Relaxed structures from a DFT study of a Si dangling bond (backed by three Si) near the interface of HfO2/SiO2 on Si(001) (model 2)

They can include metastable forms and reference structures, such as a clean host or a free molecule. Learned potentials proposed many of the starting structures, and made any amorphous part.

A reaction's end (H5Hf33O130Si122, net moment 1 μB), relaxed in r2SCAN:
290
Lattice="10.8885 0 0 0 10.8885 0 -0.2638 -0.329 39.0348" pbc="T T T"
O 7.953 7.986 0.183
O 2.744 8.065 0.239
O 2.665 2.575 0.339
Si 9.024 9.176 0.544
Si 7.354 1.627 0.624
Si 1.654 6.89 0.578
Si 1.574 1.423 0.723
Si 8.973 3.438 0.705
Si 6.84 6.88 0.663
Si 3.846 9.188 0.722
Si 3.746 3.712 0.784
Si 10.779 8.021 1.719
Si 5.464 2.523 1.84
Si 10.77 2.532 1.945
Si 8.028 5.237 1.894
Si 2.672 10.726 2.023
Si 8.094 10.759 2.029
Si 2.62 5.312 2.056
Si 5.369 8.033 2.065
Si 9.463 6.638 3.186
Si 1.22 9.337 3.248
Si 4.092 1.204 3.297
Si 1.206 3.942 3.33
Si 6.695 3.917 3.309
Si 9.519 1.149 3.378
Si 4.024 6.631 3.391
Si 6.699 9.434 3.385
Si 2.663 2.574 4.621
Si 8.114 8.003 4.614
Si 8.098 2.554 4.651
Si 5.367 5.252 4.717
Si 10.762 5.314 4.668
Si 2.604 8.01 4.651
Si 10.843 10.677 4.714
Si 5.348 10.755 4.75
Si 1.327 1.192 6.01
Si 9.429 3.928 6.031
Si 1.266 6.648 6.024
Si 6.752 6.643 6.01
Si 9.447 9.338 6.044
Si 3.96 9.364 6.043
Si 6.742 1.224 6.053
Si 3.987 3.912 6.054
Si 5.38 2.575 7.41
Si 10.83 2.556 7.354
Si 2.625 5.292 7.391
Si 8.085 5.29 7.4
Si 5.354 7.989 7.362
Si 10.811 7.991 7.404
Si 2.637 10.733 7.419
Si 8.084 10.723 7.39
Si 4.022 1.203 8.749
Si 9.458 1.207 8.73
Si 1.276 3.92 8.745
Si 6.716 9.34 8.728
Si 6.731 3.948 8.78
Si 3.994 6.646 8.759
Si 9.455 6.634 8.765
Si 1.266 9.361 8.77
Si 2.668 2.581 10.09
Si 8.138 2.596 10.113
Si 5.356 5.3 10.135
Si 10.802 5.264 10.123
Si 2.636 8.01 10.137
Si 8.082 7.994 10.105
Si 5.368 10.704 10.08
Si 10.758 10.7 10.106
Si 1.269 1.197 11.364
Si 6.768 1.175 11.378
Si 4.023 3.923 11.5
Si 1.256 6.628 11.487
Si 6.736 6.652 11.492
Si 9.394 9.348 11.511
Si 4.016 9.38 11.482
Si 9.471 3.953 11.558
Si 5.441 2.49 12.748
Si 2.582 10.763 12.749
Si 0.023 2.535 12.803
Si 2.645 5.298 12.848
Si 5.435 8.072 12.842
Si 8.038 10.76 12.85
Si 8.044 5.302 12.93
Si 10.728 7.943 12.857
Si 3.964 1.242 14.07
Si 9.508 1.195 14.121
Si 1.241 9.362 14.08
Si 6.738 3.781 14.226
Si 1.365 3.866 14.236
Si 4.168 6.717 14.273
Si 6.655 9.499 14.324
Si 9.335 6.699 14.371
Si 4.951 4.764 15.335
Si 3.338 3.059 15.425
Si 10.532 4.939 15.394
Si 2.779 8.219 15.39
Si 10.654 10.544 15.44
Si 8.386 2.656 15.548
H 5.138 7.175 15.454
Si 4.859 10.566 15.552
Si 8.269 8.48 15.703
O 9.416 3.869 15.922
O 3.772 9.402 15.937
O 9.525 9.485 16.017
H 0.429 0.28 16.618
O 0.45 5.345 16.729
O 2.068 7.496 16.663
H 5.25 5.076 16.761
O 8.044 1.891 16.947
O 5.075 0.425 16.996
O 3.73 2.678 17.006
O 7.558 8.343 17.192
Si 1.178 6.492 17.543
Si 4.634 1.692 17.923
O -0.002 7.356 18.224
Si 7.591 1.474 18.451
O 7.542 10.726 18.53
O 6.071 2.098 18.606
O 2.13 5.655 18.559
Si 7.573 9.113 18.627
O 3.882 7.463 19.113
O 3.589 1.501 19.178
O 8.899 8.638 19.436
O 4.194 9.985 19.442
O 6.335 8.525 19.529
O 8.636 2.046 19.558
Si 10.337 7.912 19.625
Si 3.067 6.207 19.737
Si 4.764 8.557 19.914
Si 3.636 0.344 20.274
O 4.176 5.184 20.274
O 0.578 8.782 20.316
O 10.461 3.819 20.586
O 9.951 6.607 20.581
Si 9.641 2.411 20.816
O 6.784 5.805 20.795
O 2.018 6.582 20.946
O 2.22 -0.113 20.971
O 10.725 1.163 21.002
Si 5.415 5.125 21.312
O 4.565 0.708 21.531
O 4.266 8.383 21.468
O 5.564 3.574 21.698
Hf 8.26 6.714 21.729
O 6.977 10.483 21.73
Hf 0.249 5.257 21.841
Hf 1.948 8.527 21.757
Si 1.005 0.559 21.936
O 8.773 2.46 22.196
O 9.116 8.654 22.239
Si 5.696 0.24 22.541
O 6.834 7.98 22.669
Si 7.719 9.38 22.675
O 0.663 10.036 22.713
O 9.202 5.454 22.841
O 5.08 5.776 22.822
O 1.657 1.602 22.937
O 0.568 7.381 23.003
O 0.005 3.73 23.082
O 2.046 5.042 23.149
O 6.103 1.51 23.477
Hf 5.41 3.53 23.637
Hf 4.926 7.733 23.646
O 2.923 8.219 23.563
O 5.408 10.007 23.713
Hf 9.124 3.343 23.936
Hf 1.631 3.21 24.139
Hf 10.364 8.889 24.065
O 8.173 10.093 24.057
O 3.689 2.785 24.323
O 7.205 4.001 24.289
Hf 1.957 6.581 24.495
O 8.947 7.749 25.009
Hf 6.705 0.379 25.238
O -0.115 2.427 25.223
O 3.821 6.543 25.191
O 8.276 1.869 25.28
O 6.152 7.507 25.308
O 0.647 5.24 25.368
O 0.095 10.277 25.441
O 0.657 7.847 25.647
O 5.217 4.342 25.874
O 9.102 4.491 25.935
Hf 9.968 6.352 26.14
O 5.842 1.927 26.165
O 2.063 3.359 26.158
Hf 9.817 0.844 26.296
Hf 3.92 2.683 26.433
Hf 7.179 3.589 26.407
Hf 7.482 8.548 26.494
O 5.731 10.012 26.459
O 8.23 10.472 26.546
Hf 5.167 6.259 26.764
Hf 0.236 3.721 27.037
O 3.313 0.887 27.202
Hf 1.228 9.458 27.177
O 3.104 8.721 27.289
O 6.853 5.224 27.538
O 8.948 7.537 27.513
O 9.733 2.338 27.691
O 0.057 0.06 27.901
O -0.153 5.567 27.882
O 6.231 7.751 27.876
Hf 4.52 10.066 28.148
O 3.818 6.108 28.246
O 7.25 2.787 28.312
O 3.859 3.382 28.341
O 1.12 2.698 28.529
O 0.752 8.059 28.512
O 6.466 10.066 29.104
Hf 2.836 1.725 29.155
Hf 2.729 7.616 29.248
O 2.358 10.209 29.185
Hf 9.927 7.123 29.313
O 4.64 0.824 29.381
Hf 10.484 1.379 29.453
Hf 7.169 4.48 29.531
O 8.609 0.719 29.62
Hf 6.613 1.256 29.566
O 4.42 8.567 29.675
O 8.88 5.43 29.751
Hf 6.371 8.075 29.932
Hf 4.106 4.663 30.005
O 5.903 5.983 30.001
O 8.514 8.376 30.11
O 5.668 3.158 30.269
O 1.431 1.236 30.518
O 2.693 5.957 30.51
O 2.904 3.169 30.823
O 10.49 10.416 30.794
O 10.465 2.841 31.046
O -0.164 6.441 31.017
O 1.86 8.204 31.056
Hf 1.623 10.174 31.181
Hf 8.512 10.279 31.237
O 7.848 3.801 31.381
O 7.027 1.091 31.503
Hf 9.696 4.714 31.579
O 6.747 9.202 31.683
Hf 1.363 2.701 32.029
O 3.374 10.404 32.047
O 4.932 4.691 32.146
Hf 1.56 6.519 32.247
Hf 6.155 2.844 32.325
O 0.808 4.575 32.484
O 5.414 7.38 32.553
O 1.11 0.71 32.914
O 4.729 1.579 32.924
Si 4.755 5.981 33.142
Si 6.177 8.708 33.128
O 8.853 10.324 33.211
Si 4.188 0.116 33.295
O 9.008 5.392 33.285
O 3.195 6.252 33.353
O 0.591 7.609 33.583
O 5.266 9.876 33.77
O 6.602 3.328 34.178
O 7.403 8.409 34.154
Si 1.657 0.902 34.426
O 1.585 2.602 34.376
O 5.626 5.763 34.476
O 3.142 0.324 34.561
Si 8.548 9.521 34.584
Si 9.252 5.152 34.852
O 10.194 3.814 34.997
Si 0.049 7.648 35.088
Si 6.417 4.547 35.197
O 9.915 8.901 35.218
Si 0.806 3.564 35.52
O 10.057 6.363 35.523
O 0.741 0.389 35.64
O 1.643 4.9 35.744
O 7.889 4.996 35.695
O 7.898 10.387 35.809
O 1.347 7.549 36.096
O 5.499 4.254 36.493
Si 1.942 6.169 36.73
O 0.737 2.663 36.86
O 3.56 6.182 36.913
Si 0.224 1.127 36.999
O 9.512 1.086 37.092
Si 8.344 -0.026 37.285
Si 4.692 5.184 37.534
O 7.113 0.669 38.106
O 1.161 5.877 38.138
O 8.99 9.643 38.163
O 0.849 0.45 38.32
H 9.086 3.499 38.356
O 5.763 6.059 38.374
O 3.933 4.117 38.457
H 4.213 9.454 38.549

A reaction's end (H5Hf33O130Si122, net moment 1 μB), relaxed in r2SCAN:
290
Lattice="10.8885 0 0 0 10.8885 0 -0.2638 -0.329 39.0348" pbc="T T T"
O 7.95 7.982 0.182
O 2.742 8.062 0.24
O 2.663 2.571 0.338
Si 9.021 9.172 0.543
Si 7.351 1.624 0.624
Si 1.651 6.887 0.577
Si 1.571 1.42 0.723
Si 8.97 3.435 0.706
Si 6.838 6.877 0.664
Si 3.844 9.185 0.723
Si 3.743 3.708 0.782
Si 10.776 8.018 1.718
Si 5.46 2.52 1.84
Si 10.768 2.528 1.945
Si 8.025 5.234 1.895
Si 2.669 10.722 2.024
Si 8.091 10.755 2.027
Si 2.616 5.308 2.053
Si 5.366 8.029 2.067
Si 9.46 6.634 3.187
Si 1.217 9.333 3.248
Si 4.089 1.2 3.298
Si 1.204 3.938 3.329
Si 6.692 3.913 3.31
Si 9.516 1.144 3.377
Si 4.02 6.626 3.389
Si 6.697 9.43 3.386
Si 8.094 2.549 4.65
Si 2.66 2.571 4.622
Si 2.601 8.004 4.65
Si 8.111 7.999 4.616
Si 5.362 5.247 4.716
Si 10.76 5.309 4.668
Si 10.84 10.672 4.714
Si 5.345 10.751 4.751
Si 1.323 1.188 6.009
Si 9.425 3.922 6.028
Si 1.263 6.644 6.025
Si 6.745 6.64 6.008
Si 9.445 9.334 6.047
Si 3.959 9.357 6.041
Si 6.74 1.219 6.054
Si 3.985 3.908 6.057
Si 5.377 2.569 7.413
Si 10.825 2.55 7.353
Si 2.623 5.29 7.393
Si 8.076 5.283 7.393
Si 5.352 7.985 7.366
Si 10.809 7.986 7.407
Si 2.634 10.725 7.413
Si 8.082 10.719 7.393
Si 4.017 1.191 8.745
Si 9.456 1.203 8.734
Si 1.272 3.915 8.742
Si 6.713 9.339 8.734
Si 6.73 3.942 8.782
Si 3.992 6.643 8.764
Si 9.44 6.628 8.755
Si 1.268 9.357 8.771
Si 2.664 2.568 10.08
Si 8.136 2.59 10.119
Si 5.353 5.292 10.137
Si 10.784 5.259 10.107
Si 2.639 8.011 10.145
Si 8.078 7.987 10.108
Si 5.363 10.702 10.087
Si 10.76 10.696 10.107
Si 1.268 1.193 11.368
Si 6.763 1.174 11.387
Si 4.017 3.902 11.487
Si 1.227 6.628 11.459
Si 6.733 6.645 11.499
Si 9.4 9.338 11.509
Si 4.02 9.382 11.503
Si 9.475 3.946 11.56
Si 0.023 2.527 12.814
Si 5.44 2.496 12.768
Si 2.606 5.274 12.794
Si 8.037 10.744 12.838
Si 2.589 10.777 12.764
Si 8.055 5.303 12.928
Si 10.741 7.948 12.867
Si 5.43 8.051 12.868
Si 9.493 1.184 14.115
Si 3.965 1.252 14.101
Si 4.002 6.652 14.087
Si 1.26 9.37 14.1
Si 6.739 3.816 14.24
Si 1.373 3.861 14.239
Si 6.668 9.493 14.33
Si 9.345 6.697 14.374
Si 4.933 4.88 15.232
Si 3.385 3.121 15.429
Si 10.542 4.934 15.392
Si 2.804 8.182 15.377
Si 10.651 10.547 15.447
Si 8.381 2.655 15.546
Si 4.874 10.549 15.556
Si 8.28 8.473 15.708
O 9.439 3.845 15.905
O 3.871 9.302 15.925
O 9.532 9.48 16.03
H 0.414 0.3 16.622
O 2.082 7.463 16.645
O 0.43 5.338 16.748
O 8.048 1.891 16.948
O 5.054 0.412 17.004
O 3.794 2.726 17.001
O 7.553 8.338 17.19
Si 1.183 6.483 17.542
Si 4.645 1.699 17.92
H 8.537 5.133 18.17
O 0.022 7.371 18.224
H 7.862 5.43 18.263
Si 7.602 1.469 18.453
O 7.555 10.721 18.525
O 6.082 2.085 18.612
O 2.132 5.648 18.564
Si 7.576 9.108 18.625
O 3.882 7.464 19.111
O 3.588 1.506 19.164
O 8.899 8.626 19.433
O 4.191 9.987 19.439
O 6.333 8.527 19.526
O 8.646 2.043 19.558
Si 10.345 7.914 19.623
Si 3.067 6.209 19.739
Si 4.762 8.56 19.911
Si 3.638 0.352 20.265
O 4.176 5.188 20.279
O 0.577 8.792 20.321
O 10.465 3.823 20.585
O 9.962 6.609 20.579
Si 9.646 2.414 20.817
O 6.78 5.813 20.802
O 2.018 6.588 20.946
O 2.225 -0.103 20.97
O 10.73 1.168 21.006
Si 5.413 5.132 21.32
O 4.574 0.715 21.518
O 4.267 8.387 21.466
O 5.563 3.58 21.702
Hf 8.265 6.721 21.722
O 6.981 10.487 21.726
Hf 0.252 5.263 21.841
Hf 1.95 8.534 21.758
Si 1.011 0.566 21.938
O 8.775 2.466 22.195
O 9.119 8.659 22.237
Si 5.699 0.245 22.534
O 6.837 7.984 22.668
Si 7.722 9.384 22.673
O 0.67 10.043 22.716
O 9.204 5.462 22.838
O 5.077 5.781 22.828
O 1.662 1.609 22.939
O 0.571 7.388 23.004
O 0.007 3.735 23.082
O 2.048 5.048 23.15
O 6.106 1.513 23.472
Hf 5.412 3.531 23.641
Hf 4.929 7.738 23.647
O 2.927 8.224 23.563
O 5.41 10.012 23.707
Hf 9.126 3.348 23.936
Hf 1.633 3.217 24.141
Hf 10.366 8.895 24.064
O 8.176 10.099 24.055
O 3.689 2.789 24.325
O 7.207 4.007 24.289
Hf 1.96 6.587 24.497
O 8.949 7.756 25.01
Hf 6.706 0.383 25.235
O -0.113 2.432 25.225
O 3.822 6.551 25.194
O 8.278 1.873 25.278
O 6.155 7.511 25.308
O 0.649 5.246 25.368
O 0.096 10.283 25.441
O 0.659 7.853 25.649
O 5.219 4.346 25.875
O 9.105 4.496 25.935
Hf 9.97 6.357 26.141
O 5.843 1.933 26.158
O 2.065 3.367 26.16
Hf 9.818 0.849 26.295
Hf 3.92 2.685 26.436
Hf 7.181 3.594 26.407
Hf 7.483 8.553 26.496
O 5.732 10.016 26.456
O 8.23 10.477 26.544
Hf 5.168 6.261 26.764
Hf 0.238 3.726 27.038
O 3.312 0.888 27.197
Hf 1.229 9.463 27.177
O 3.103 8.723 27.292
O 6.856 5.229 27.538
O 8.949 7.541 27.514
O 9.733 2.343 27.691
O 0.056 0.064 27.901
O -0.15 5.573 27.883
O 6.229 7.754 27.877
Hf 4.521 10.068 28.147
O 3.818 6.107 28.244
O 7.249 2.789 28.311
O 3.859 3.38 28.343
O 1.121 2.699 28.528
O 0.754 8.067 28.515
O 6.465 10.067 29.105
Hf 2.833 1.719 29.156
Hf 2.729 7.613 29.246
O 2.361 10.228 29.184
Hf 9.927 7.128 29.313
O 4.643 0.828 29.375
Hf 10.482 1.382 29.453
Hf 7.169 4.483 29.531
O 8.609 0.719 29.617
Hf 6.614 1.258 29.565
O 4.417 8.569 29.674
O 8.881 5.434 29.75
Hf 6.368 8.076 29.934
Hf 4.105 4.66 30.005
O 5.901 5.984 30
O 8.511 8.377 30.112
O 5.669 3.159 30.269
O 1.425 1.239 30.521
O 2.691 5.954 30.507
O 2.905 3.167 30.825
O 10.489 10.415 30.792
O 10.463 2.845 31.045
O -0.164 6.446 31.018
O 1.864 8.207 31.053
Hf 1.623 10.177 31.181
Hf 8.511 10.28 31.236
O 7.849 3.805 31.381
O 7.03 1.093 31.502
Hf 9.696 4.718 31.578
O 6.745 9.207 31.683
Hf 1.361 2.702 32.03
O 3.374 10.411 32.045
O 4.932 4.69 32.146
Hf 1.561 6.522 32.245
Hf 6.157 2.846 32.325
O 0.808 4.578 32.483
O 5.417 7.379 32.548
O 1.108 0.709 32.914
O 4.736 1.579 32.928
Si 4.756 5.982 33.14
Si 6.177 8.708 33.127
O 8.853 10.325 33.211
Si 4.188 0.117 33.296
O 9.008 5.394 33.285
O 3.197 6.256 33.35
O 0.593 7.612 33.582
O 5.262 9.873 33.77
O 6.606 3.331 34.177
O 7.403 8.409 34.152
Si 1.655 0.902 34.426
O 1.582 2.602 34.375
O 5.625 5.765 34.475
O 3.141 0.325 34.56
Si 8.548 9.521 34.583
Si 9.252 5.154 34.852
O 10.192 3.815 34.997
Si 0.05 7.649 35.087
Si 6.418 4.55 35.196
O 9.915 8.902 35.217
Si 0.804 3.564 35.52
O 10.059 6.364 35.522
O 0.74 0.389 35.64
O 1.642 4.899 35.743
O 7.888 5 35.696
O 7.897 10.386 35.809
O 1.348 7.549 36.095
O 5.499 4.254 36.492
Si 1.941 6.168 36.729
O 0.734 2.662 36.86
O 3.559 6.18 36.914
Si 0.222 1.125 36.998
O 9.511 1.084 37.092
Si 8.342 -0.028 37.285
Si 4.69 5.181 37.534
O 7.111 0.667 38.106
O 1.158 5.876 38.136
O 8.988 9.64 38.162
O 0.846 0.448 38.319
H 9.083 3.496 38.356
O 5.76 6.055 38.376
O 3.931 4.111 38.454
H 4.211 9.45 38.551

A reaction's end (H5Hf33O130Si122, net moment 1 μB), relaxed in r2SCAN:
290
Lattice="10.8885 0 0 0 10.8885 0 -0.2638 -0.329 39.0348" pbc="T T T"
O 7.894 8.022 0.184
O 2.675 8.109 0.229
O 2.601 2.606 0.345
Si 8.97 9.207 0.548
Si 7.3 1.659 0.608
Si 1.599 6.921 0.568
Si 1.515 1.449 0.726
Si 8.906 3.476 0.697
Si 6.787 6.912 0.668
Si 3.777 9.228 0.719
Si 3.689 3.739 0.781
Si 10.718 8.048 1.717
Si 5.402 2.55 1.837
Si 10.701 2.564 1.931
Si 7.965 5.27 1.901
Si 2.559 5.346 2.046
Si 2.606 10.758 2.035
Si 8.026 10.793 2.02
Si 5.3 8.067 2.055
Si 9.395 6.675 3.188
Si 4.021 1.244 3.302
Si 1.131 3.981 3.311
Si 6.621 3.953 3.309
Si 1.145 9.372 3.251
Si 9.443 1.19 3.37
Si 3.95 6.671 3.384
Si 6.624 9.474 3.375
Si 2.577 2.619 4.612
Si 8.02 2.59 4.65
Si 8.035 8.043 4.608
Si 5.285 5.293 4.713
Si 10.689 5.345 4.662
Si 2.529 8.045 4.65
Si 10.761 10.717 4.71
Si 5.274 10.789 4.748
Si 1.237 1.241 6.003
Si 3.891 3.961 6.047
Si 9.347 3.969 6.025
Si 1.184 6.684 6.019
Si 6.663 6.692 6.004
Si 3.882 9.404 6.04
Si 9.359 9.383 6.04
Si 6.66 1.262 6.053
Si 5.274 2.611 7.39
Si 10.734 2.597 7.36
Si 2.538 5.341 7.401
Si 7.99 5.33 7.383
Si 5.272 8.038 7.373
Si 10.721 8.027 7.389
Si 2.55 10.779 7.399
Si 7.997 10.762 7.399
Si 3.925 1.241 8.742
Si 9.358 1.251 8.744
Si 1.181 3.965 8.746
Si 6.614 3.991 8.746
Si 9.346 6.684 8.743
Si 1.177 9.407 8.738
Si 3.906 6.707 8.773
Si 6.623 9.397 8.754
Si 2.574 2.614 10.083
Si 7.978 2.63 10.094
Si 5.266 5.337 10.128
Si 10.68 5.316 10.096
Si 7.989 8.034 10.116
Si 2.55 8.101 10.135
Si 10.679 10.727 10.09
Si 5.264 10.767 10.108
Si 1.186 1.214 11.355
Si 6.624 1.249 11.443
Si 1.133 6.712 11.417
Si 3.935 3.949 11.484
Si 9.296 4.008 11.489
Si 6.635 6.689 11.5
Si 9.315 9.396 11.507
Si 3.915 9.47 11.536
Si 10.698 2.537 12.666
Si 2.514 5.354 12.723
Si 7.935 -0.098 12.839
Si 2.51 -0.005 12.85
Si 5.312 2.574 12.864
Si 7.941 5.341 12.944
Si 10.671 8.011 12.859
Si 5.313 8.084 12.857
Si 1.133 3.923 13.925
Si 9.374 1.253 14.111
Si 3.88 6.688 14.08
Si 1.176 9.428 14.123
Si 3.831 1.397 14.28
Si 6.618 3.903 14.329
Si 9.291 6.725 14.344
Si 6.584 9.5 14.306
Si 10.495 4.943 15.339
Si 4.863 5.057 15.399
Si 2.738 8.244 15.387
Si 10.552 10.614 15.432
Si 8.309 2.721 15.597
Si 4.856 10.583 15.587
Si 8.228 8.472 15.674
Si 3.525 3.172 15.901
O 3.815 9.36 15.916
O 9.388 3.904 15.95
O 9.442 9.524 15.985
H 0.285 0.365 16.624
H 2.204 3.27 16.565
O 0.555 5.341 16.582
H 5.269 5.588 16.732
O 2.094 7.53 16.699
O 8.04 1.906 16.993
O 5.215 0.287 17.076
O 4.613 2.814 17.12
O 7.589 8.234 17.179
Si 1.23 6.442 17.5
Si 4.959 1.569 18.055
O 0.016 7.234 18.21
Si 7.829 1.329 18.503
O 2.186 5.592 18.507
O 7.876 10.585 18.479
Si 7.662 8.994 18.616
O 6.313 1.755 18.923
O 3.708 1.449 19.125
O 3.959 7.374 19.07
O 4.165 9.902 19.392
O 8.909 1.946 19.526
O 8.897 8.391 19.49
O 6.363 8.538 19.496
Si 10.406 7.79 19.627
Si 3.13 6.127 19.694
Si 4.794 8.502 19.869
Si 3.693 0.289 20.234
O 4.239 5.109 20.245
O 0.63 8.706 20.288
O 10.629 3.753 20.597
O 10.069 6.5 20.605
Si 9.801 2.357 20.838
O 6.848 5.758 20.775
O 2.091 6.507 20.912
O 2.296 -0.153 20.971
O -0.043 1.102 21.078
Si 5.477 5.073 21.289
O 4.307 8.326 21.426
O 4.657 0.631 21.47
O 5.633 3.523 21.683
Hf 8.34 6.659 21.699
Hf 2.024 8.452 21.728
O 7.073 10.435 21.735
Hf 0.349 5.202 21.864
Si 1.124 0.491 21.99
O 8.859 2.43 22.168
O 9.19 8.603 22.261
Si 5.765 0.181 22.513
O 6.897 7.914 22.636
Si 7.779 9.313 22.685
O 0.774 9.95 22.725
O 9.261 5.392 22.828
O 5.137 5.723 22.799
O 1.769 1.516 23.011
O 0.646 7.306 22.99
O 0.079 3.668 23.098
O 2.127 4.983 23.162
O 6.143 1.455 23.459
O 2.99 8.148 23.534
Hf 5.475 3.492 23.621
Hf 4.994 7.685 23.628
O 5.45 9.942 23.671
Hf 9.182 3.299 23.924
Hf 10.448 8.818 24.06
O 8.179 10 24.098
Hf 1.696 3.157 24.165
O 3.758 2.771 24.34
O 7.262 3.957 24.279
Hf 2.032 6.529 24.498
O 9.016 7.684 24.989
Hf 6.746 0.349 25.232
O -0.057 2.379 25.235
O 3.89 6.509 25.194
O 8.333 1.825 25.262
O 6.213 7.477 25.287
O 0.714 5.191 25.372
O 0.126 10.22 25.442
O 0.722 7.793 25.633
O 5.288 4.333 25.88
O 9.159 4.449 25.92
O 5.899 1.914 26.146
Hf 10.032 6.304 26.138
O 2.12 3.315 26.177
Hf 9.865 0.804 26.299
Hf 3.997 2.698 26.437
Hf 7.242 3.566 26.406
Hf 7.566 8.523 26.446
O 5.763 9.999 26.445
O 8.271 10.452 26.561
Hf 5.232 6.254 26.772
Hf 0.279 3.677 27.038
O 3.156 8.735 27.248
Hf 1.262 9.403 27.186
O 3.398 0.917 27.26
O 6.918 5.205 27.539
O 9.017 7.517 27.491
O 9.772 2.3 27.694
O 6.324 7.741 27.847
O 0.115 0.032 27.904
O -0.128 5.511 27.884
Hf 4.552 10.08 28.136
O 7.274 2.762 28.312
O 3.923 3.44 28.343
O 3.883 6.151 28.263
O 1.16 2.686 28.542
O 0.793 7.981 28.491
O 6.516 10.083 29.082
Hf 2.929 1.822 29.182
O 2.365 10.032 29.198
Hf 9.97 7.085 29.307
Hf 2.772 7.669 29.278
O 4.653 0.793 29.448
Hf 10.547 1.351 29.458
Hf 7.21 4.457 29.53
Hf 6.641 1.241 29.585
O 8.651 0.738 29.658
O 4.501 8.575 29.659
O 8.919 5.401 29.758
Hf 6.448 8.086 29.887
Hf 4.167 4.731 30.018
O 5.974 5.995 30.001
O 8.584 8.383 30.088
O 5.69 3.163 30.275
O 1.53 1.216 30.504
O 2.746 5.992 30.533
O 2.939 3.225 30.821
O 10.536 10.431 30.804
O 10.525 2.815 31.048
O -0.127 6.406 31.017
O 1.868 8.19 31.094
Hf 1.664 10.157 31.193
Hf 8.557 10.276 31.247
O 7.886 3.764 31.378
O 7.033 1.074 31.525
Hf 9.731 4.683 31.585
O 6.804 9.164 31.674
Hf 1.415 2.694 32.032
O 4.976 4.723 32.146
O 3.409 10.368 32.068
Hf 6.171 2.845 32.327
Hf 1.579 6.503 32.267
O 0.832 4.554 32.502
O 5.385 7.412 32.603
O 1.152 0.712 32.917
O 4.7 1.609 32.893
Si 6.201 8.722 33.125
Si 4.767 5.992 33.167
O 8.88 10.329 33.219
Si 4.214 0.131 33.293
O 9.016 5.372 33.279
O 3.201 6.217 33.386
O 0.583 7.596 33.583
O 5.34 9.936 33.755
O 6.589 3.313 34.19
O 7.422 8.41 34.155
Si 1.687 0.903 34.435
O 1.611 2.602 34.386
O 5.646 5.762 34.493
O 3.175 0.327 34.569
Si 8.557 9.526 34.59
Si 9.256 5.139 34.849
O 10.205 3.806 34.988
Si 0.042 7.645 35.087
Si 6.419 4.535 35.211
O 9.919 8.905 35.231
Si 0.815 3.562 35.517
O 10.048 6.359 35.52
O 0.759 0.391 35.641
O 1.639 4.904 35.747
O 7.898 4.968 35.699
O 7.892 10.397 35.804
O 1.339 7.554 36.093
O 5.494 4.254 36.507
Si 1.928 6.175 36.73
O 0.737 2.664 36.859
O 3.545 6.192 36.914
Si 0.216 1.13 36.99
O 9.503 1.099 37.071
Si 8.324 0.001 37.278
Si 4.67 5.188 37.534
O 7.09 0.708 38.086
O 1.132 5.891 38.132
O 8.954 9.673 38.171
O 0.817 0.456 38.324
H 9.015 3.538 38.347
O 3.895 4.125 38.45
O 5.731 6.068 38.378
H 4.139 9.507 38.551
